Relaxed structures: Sr4P2ClBr

One point defect at a time was put into Sr4P2ClBr: P vacancy (site 1 of 2); P vacancy (site 2 of 2); Li interstitial. The perfect cell has 32 atoms. Its lattice was held, and the atoms relaxed.

Sr4P2ClBr (P2/m), relaxed in r2SCAN+D3(BJ):
{"group": "P2/m", "cell": {"a": 7.618, "b": 4.424, "c": 7.662, "beta": 109.6}, "sites": [["Br", "1e", 0.5, 0.5, 0], ["Cl", "1g", 0.5, 0, 0.5], ["P", "1a", 0, 0, 0], ["P", "1f", 0, 0.5, 0.5], ["Sr", "2m", 0.2141, 0, 0.736], ["Sr", "2n", 0.2159, 0.5, 0.2407]]}

A neutral P vacancy (site 1 of 2) in Sr4P2ClBr (P2/m), 32-atom cell, spin-polarized, relaxed in r2SCAN:
{"group": "C2/m", "cell": {"a": 15.409, "b": 8.897, "c": 14.728, "beta": 100.05}, "sites": [["Br", "8j", 0.124, 0.2485, 0.248], ["Cl", "4i", 0.1249, 0, 0.7533], ["Cl", "4i", 0.1257, 0.5, 0.7534], ["P", "2b", 0, 0.5, 0], ["P", "4e", 0.25, 0.25, 0], ["P", "4h", 0, 0.2501, 0.5], ["P", "4i", 0.2499, 0, 0.4994], ["Sr", "4i", 0.0645, 0, 0.3936], ["Sr", "4i", 0.0654, 0.5, 0.3945], ["Sr", "4i", 0.186, 0.5, 0.1087], ["Sr", "4i", 0.1898, 0, 0.1091], ["Sr", "8j", 0.0681, 0.256, 0.8901], ["Sr", "8j", 0.1837, 0.2491, 0.6066]]}

A neutral P vacancy (site 1 of 2) in Sr4P2ClBr (P2/m), 32-atom cell, spin-polarized, relaxed in PBEsol:
{"group": "C2/m", "cell": {"a": 15.21, "b": 8.781, "c": 14.528, "beta": 100.05}, "sites": [["Br", "8j", 0.1241, 0.2484, 0.2479], ["Cl", "4i", 0.1247, 0, 0.7537], ["Cl", "4i", 0.1257, 0.5, 0.7535], ["P", "2b", 0, 0.5, 0], ["P", "4e", 0.25, 0.25, 0], ["P", "4h", 0, 0.2501, 0.5], ["P", "4i", 0.2499, 0, 0.4995], ["Sr", "4i", 0.0643, 0, 0.3927], ["Sr", "4i", 0.0651, 0.5, 0.3935], ["Sr", "4i", 0.1862, 0.5, 0.1097], ["Sr", "4i", 0.19, 0, 0.1098], ["Sr", "8j", 0.068, 0.2556, 0.8894], ["Sr", "8j", 0.1838, 0.2493, 0.6074]]}

A neutral P vacancy (site 1 of 2) in Sr4P2ClBr (P2/m), 32-atom cell, spin-polarized, relaxed in r2SCAN+D3(BJ):
{"group": "C2/m", "cell": {"a": 15.325, "b": 8.847, "c": 14.577, "beta": 100.08}, "sites": [["Br", "8j", 0.124, 0.2481, 0.2481], ["Cl", "4i", 0.1247, 0, 0.7531], ["Cl", "4i", 0.1256, 0.5, 0.7528], ["P", "2b", 0, 0.5, 0], ["P", "4e", 0.25, 0.25, 0], ["P", "4h", 0, 0.2502, 0.5], ["P", "4i", 0.2499, 0, 0.4997], ["Sr", "4i", 0.0644, 0, 0.393], ["Sr", "4i", 0.065, 0.5, 0.3934], ["Sr", "4i", 0.1861, 0.5, 0.1096], ["Sr", "4i", 0.1895, 0, 0.1096], ["Sr", "8j", 0.0679, 0.2551, 0.8895], ["Sr", "8j", 0.1837, 0.2495, 0.6075]]}

A neutral P vacancy (site 2 of 2) in Sr4P2ClBr (P2/m), 32-atom cell, spin-polarized, relaxed in r2SCAN:
{"group": "C2/m", "cell": {"a": 15.409, "b": 8.897, "c": 14.728, "beta": 100.05}, "sites": [["Br", "4i", 0.1243, 0.5, 0.7522], ["Br", "4i", 0.1252, 0, 0.7509], ["Cl", "8j", 0.1233, 0.2522, 0.2464], ["P", "2a", 0, 0, 0], ["P", "4e", 0.25, 0.25, 0], ["P", "4h", 0, 0.25, 0.5], ["P", "4i", 0.25, 0, 0.5002], ["Sr", "4i", 0.0663, 0.5, 0.3929], ["Sr", "4i", 0.0666, 0, 0.3936], ["Sr", "4i", 0.1837, 0, 0.1095], ["Sr", "4i", 0.1865, 0.5, 0.1092], ["Sr", "8j", 0.0658, 0.2452, 0.8916], ["Sr", "8j", 0.1851, 0.2506, 0.6059]]}

A neutral P vacancy (site 2 of 2) in Sr4P2ClBr (P2/m), 32-atom cell, spin-polarized, relaxed in PBEsol:
{"group": "C2/m", "cell": {"a": 15.21, "b": 8.781, "c": 14.528, "beta": 100.05}, "sites": [["Br", "4i", 0.1242, 0.5, 0.7523], ["Br", "4i", 0.1252, 0, 0.751], ["Cl", "8j", 0.1231, 0.2527, 0.246], ["P", "2a", 0, 0, 0], ["P", "4e", 0.25, 0.25, 0], ["P", "4h", 0, 0.25, 0.5], ["P", "4i", 0.2499, 0, 0.5], ["Sr", "4i", 0.0663, 0.5, 0.392], ["Sr", "4i", 0.0664, 0, 0.3926], ["Sr", "4i", 0.1839, 0, 0.1105], ["Sr", "4i", 0.1864, 0.5, 0.1098], ["Sr", "8j", 0.0655, 0.2456, 0.891], ["Sr", "8j", 0.1853, 0.2504, 0.6068]]}

A neutral P vacancy (site 2 of 2) in Sr4P2ClBr (P2/m), 32-atom cell, spin-polarized, relaxed in r2SCAN+D3(BJ):
{"group": "C2/m", "cell": {"a": 15.325, "b": 8.847, "c": 14.577, "beta": 100.08}, "sites": [["Br", "4i", 0.1242, 0, 0.7521], ["Br", "4i", 0.1252, 0.5, 0.7509], ["Cl", "8j", 0.1233, 0.2474, 0.2466], ["P", "2b", 0, 0.5, 0], ["P", "4e", 0.25, 0.25, 0], ["P", "4h", 0, 0.2501, 0.5], ["P", "4i", 0.2499, 0.5, 0.5], ["Sr", "4i", 0.0664, 0, 0.3922], ["Sr", "4i", 0.0664, 0.5, 0.3925], ["Sr", "4i", 0.1838, 0.5, 0.1104], ["Sr", "4i", 0.1861, 0, 0.1098], ["Sr", "8j", 0.0654, 0.2539, 0.8911], ["Sr", "8j", 0.1853, 0.2497, 0.6068]]}

A neutral Li interstitial in Sr4P2ClBr (P2/m), 32-atom cell, spin-polarized, relaxed in r2SCAN:
33
Lattice="0 8.8966 0 7.7045 -4.4483 0.0026 -2.566 0 -14.5024" pbc="T T T"
P 5.102 -4.334 -14.391
P 1.428 -2.214 -14.395
P 5.102 -0.094 -14.391
Li 3.9 -2.214 -13.613
Sr -1.246 6.682 -12.892
Sr 2.477 0.166 -12.833
Sr -1.049 2.234 -12.81
Sr 2.477 4.302 -12.833
Br 3.885 -2.214 -10.925
Cl 0.039 0.023 -10.839
Br 3.902 2.234 -10.813
Cl 0.039 4.445 -10.839
Sr 1.309 6.682 -8.767
Sr 5.193 0.008 -8.746
Sr 1.311 2.234 -8.741
Sr 5.193 4.46 -8.746
P 2.609 0.006 -7.219
P -1.248 2.234 -7.203
P 2.609 4.462 -7.219
P -1.241 6.682 -7.219
Sr 3.893 -2.214 -5.67
Sr 0.032 0.002 -5.679
Sr 3.909 2.234 -5.665
Sr 0.032 4.466 -5.679
Cl 5.162 0.013 -3.583
Br 1.353 2.234 -3.593
Cl 5.162 4.455 -3.583
Br 1.313 6.682 -3.535
Sr 6.399 -2.214 -1.825
Sr 2.593 0 -1.479
Sr 6.446 2.234 -1.488
Sr 2.593 4.468 -1.479
P 3.876 2.234 -0.016

A neutral Li interstitial in Sr4P2ClBr (P2/m), 32-atom cell, spin-polarized, relaxed in PBEsol:
33
Lattice="0 8.7814 0 7.6049 -4.3907 0.0019 -2.5315 0 -14.3062" pbc="T T T"
P 5.038 -4.28 -14.201
P 1.41 -2.186 -14.203
P 5.038 -0.091 -14.201
Li 3.849 -2.186 -13.414
Sr -1.228 6.596 -12.709
Sr 2.444 0.166 -12.648
Sr -1.032 2.205 -12.626
Sr 2.444 4.244 -12.648
Br 3.836 -2.186 -10.779
Cl 0.037 0.02 -10.693
Br 3.855 2.205 -10.664
Cl 0.037 4.39 -10.693
Sr 1.292 6.596 -8.66
Sr 5.129 0.008 -8.64
Sr 1.293 2.205 -8.635
Sr 5.129 4.402 -8.64
P 2.577 0.006 -7.122
P -1.231 2.205 -7.104
P 2.577 4.404 -7.122
P -1.224 6.596 -7.12
Sr 3.844 -2.186 -5.58
Sr 0.031 0.003 -5.588
Sr 3.861 2.205 -5.577
Sr 0.031 4.407 -5.588
Cl 5.093 0.017 -3.531
Br 1.339 2.205 -3.543
Cl 5.093 4.393 -3.531
Br 1.297 6.596 -3.489
Sr 6.317 -2.186 -1.81
Sr 2.56 -0.003 -1.475
Sr 6.364 2.205 -1.485
Sr 2.56 4.413 -1.475
P 3.825 2.205 -0.021

A neutral Li interstitial in Sr4P2ClBr (P2/m), 32-atom cell, spin-polarized, relaxed in r2SCAN+D3(BJ):
33
Lattice="0 8.8471 0 7.6623 -4.4236 0.0009 -2.5488 0 -14.3526" pbc="T T T"
P 5.078 -4.311 -14.246
P 1.423 -2.202 -14.249
P 5.078 -0.093 -14.246
Li 3.882 -2.202 -13.47
Sr 2.468 0.164 -12.69
Sr -1.041 2.222 -12.667
Sr 2.468 4.279 -12.69
Sr -1.234 6.645 -12.749
Br 3.868 -2.202 -10.807
Cl 0.036 0.016 -10.722
Br 3.886 2.222 -10.699
Cl 0.036 4.427 -10.722
Sr 5.168 0.008 -8.669
Sr 1.303 2.222 -8.664
Sr 5.168 4.435 -8.669
Sr 1.301 6.645 -8.691
P 2.596 0.005 -7.147
P -1.24 2.222 -7.126
P 2.596 4.438 -7.147
P -1.233 6.645 -7.144
Sr 3.873 -2.202 -5.6
Sr 0.033 0.002 -5.608
Sr 3.89 2.222 -5.597
Sr 0.033 4.442 -5.608
Br 1.35 2.222 -3.557
Cl 5.13 0.022 -3.548
Cl 5.13 4.421 -3.548
Br 1.307 6.645 -3.502
Sr 6.366 -2.202 -1.816
Sr 2.581 0 -1.478
Sr 6.41 2.222 -1.487
Sr 2.581 4.444 -1.478
P 3.855 2.222 -0.017
